Relaxed structures: F-43m ZnS(110) on Ibam SiS2(010)

3 cells of ZnS(110) on 2 of SiS2(010), with [001] along [001]; the film is strained by +2.9% and −2.1% in the plane and −0.7% along its normal. The learned potential PET-MAD placed the film on the substrate, for up to three pairs of terminations. DFT then relaxed up to 6 Å on each side of the interface, with the rest of the substrate held and the rest of the film rigid, and the same atoms of each slab alone.

The interface (62 S, 16 Si and 30 Zn atoms), relaxed in r2SCAN+rVV10:
108
Lattice="5.5245 0 0 0 11.1591 0 0 0 50.4" pbc="T T F"
S 2.76 1.646 6.721
S 5.522 3.941 6.725
S 2.76 7.226 6.721
S 5.522 9.521 6.725
Si 1.379 2.792 7.875
Si 4.141 2.793 7.875
Si 1.379 8.371 7.875
Si 4.141 8.373 7.875
S 5.522 1.631 9.011
S 2.759 3.947 9.017
S 5.522 7.211 9.011
S 2.759 9.527 9.017
S 2.762 1.167 11.585
S 0 4.412 11.585
S 2.762 6.747 11.585
S 0 9.992 11.585
Si 1.381 0 12.713
Si 4.143 0 12.713
Si 1.381 5.58 12.713
Si 4.143 5.58 12.713
S 0 1.167 13.842
S 2.762 4.412 13.842
S 0 6.747 13.842
S 2.762 9.992 13.842
S 2.762 1.623 16.332
S 0 3.957 16.332
S 2.762 7.202 16.332
S 0 9.537 16.332
Si 1.381 2.79 17.46
Si 4.143 2.79 17.46
Si 1.381 8.369 17.46
Si 4.143 8.369 17.46
S 0 1.623 18.588
S 2.762 3.957 18.588
S 0 7.202 18.588
S 2.762 9.537 18.588
S 2.52 6.733 21.13
S 0.24 9.994 21.149
S 3.023 1.172 21.157
S 5.266 4.398 21.183
Si 1.63 0.003 22.268
Si 4.399 0.004 22.299
Si 1.123 5.598 22.277
Si 3.896 5.597 22.3
S 0.269 1.152 23.428
S 5.281 6.784 23.398
S 3.001 10 23.422
S 2.497 4.482 23.468
S 4.164 0.95 26.51
S 4.231 4.649 26.511
S 4.195 8.38 26.49
Zn 3.098 6.507 27.038
Zn 3.058 10.235 27.022
Zn 3.074 2.818 27.071
Zn 5.463 0.938 28.412
Zn 5.487 4.663 28.437
Zn 5.471 8.373 28.411
S 1.341 2.796 28.527
S 1.359 6.521 28.503
S 1.336 10.237 28.503
S 4.128 0.933 30.368
Zn 2.733 2.794 30.41
S 4.127 4.659 30.371
Zn 2.729 6.521 30.404
S 4.13 8.378 30.363
Zn 2.722 10.235 30.397
Zn 5.48 0.938 32.266
S 1.348 2.797 32.265
Zn 5.48 4.657 32.266
S 1.348 6.517 32.265
Zn 5.48 8.377 32.266
S 1.348 10.237 32.265
S 4.111 0.938 34.15
S 4.111 4.657 34.15
S 4.111 8.377 34.15
Zn 2.718 2.797 34.15
Zn 2.718 6.517 34.15
Zn 2.718 10.237 34.15
Zn 5.48 0.938 36.035
S 1.348 2.797 36.034
Zn 5.48 4.657 36.035
S 1.348 6.517 36.034
Zn 5.48 8.377 36.035
S 1.348 10.237 36.034
S 4.111 0.938 37.919
Zn 2.718 2.797 37.919
S 4.111 4.657 37.919
Zn 2.718 6.517 37.919
S 4.111 8.377 37.919
Zn 2.718 10.237 37.919
Zn 5.487 0.944 39.775
S 1.363 2.804 39.821
Zn 5.487 4.664 39.775
S 1.363 6.524 39.821
Zn 5.487 8.384 39.775
S 1.363 10.244 39.821
S 4.106 0.949 41.666
S 4.106 4.669 41.666
S 4.106 8.389 41.666
Zn 2.708 2.809 41.771
Zn 2.708 6.529 41.771
Zn 2.708 10.248 41.771
Zn 0.331 0.951 43.106
Zn 0.331 4.67 43.106
Zn 0.331 8.39 43.106
S 1.428 2.81 43.685
S 1.428 6.529 43.685
S 1.428 10.249 43.685

The strained slab of F-43m ZnS(110) alone (30 S and 30 Zn atoms), relaxed in r2SCAN+rVV10:
60
Lattice="5.5245 0 0 0 11.1591 0 0 0 30.24" pbc="T T F"
S 4.195 0.943 6.526
S 4.197 4.663 6.527
S 4.196 8.383 6.527
Zn 3.101 2.805 7.105
Zn 3.101 6.523 7.105
Zn 3.1 10.243 7.104
Zn 5.476 0.941 8.441
Zn 5.477 4.66 8.441
Zn 5.477 8.38 8.441
S 1.348 2.8 8.549
S 1.349 6.52 8.549
S 1.349 10.24 8.548
S 4.13 0.937 10.393
Zn 2.731 2.797 10.437
S 4.132 4.656 10.393
Zn 2.732 6.515 10.438
S 4.131 8.374 10.393
Zn 2.732 10.235 10.437
Zn 5.481 0.929 12.294
S 1.349 2.789 12.294
Zn 5.481 4.649 12.294
S 1.349 6.509 12.294
Zn 5.481 8.369 12.294
S 1.349 10.229 12.294
S 4.112 0.929 14.178
Zn 2.719 2.789 14.179
S 4.112 4.649 14.178
Zn 2.719 6.509 14.179
S 4.112 8.369 14.178
Zn 2.719 10.228 14.179
Zn 5.481 0.929 16.064
S 1.349 2.789 16.063
Zn 5.481 4.649 16.064
S 1.349 6.509 16.063
Zn 5.481 8.369 16.064
S 1.349 10.229 16.063
S 4.112 0.929 17.948
Zn 2.719 2.789 17.948
S 4.112 4.649 17.948
Zn 2.719 6.509 17.948
S 4.112 8.369 17.948
Zn 2.719 10.228 17.948
Zn 5.488 0.936 19.804
S 1.364 2.796 19.849
Zn 5.488 4.656 19.804
S 1.364 6.516 19.849
Zn 5.488 8.376 19.804
S 1.364 10.235 19.849
S 4.107 0.941 21.695
S 4.107 4.661 21.695
S 4.107 8.38 21.695
Zn 2.709 2.801 21.8
Zn 2.709 6.521 21.8
Zn 2.709 10.24 21.8
Zn 0.332 0.943 23.135
Zn 0.332 4.662 23.135
Zn 0.332 8.382 23.135
S 1.429 2.802 23.714
S 1.429 6.521 23.714
S 1.429 10.241 23.714
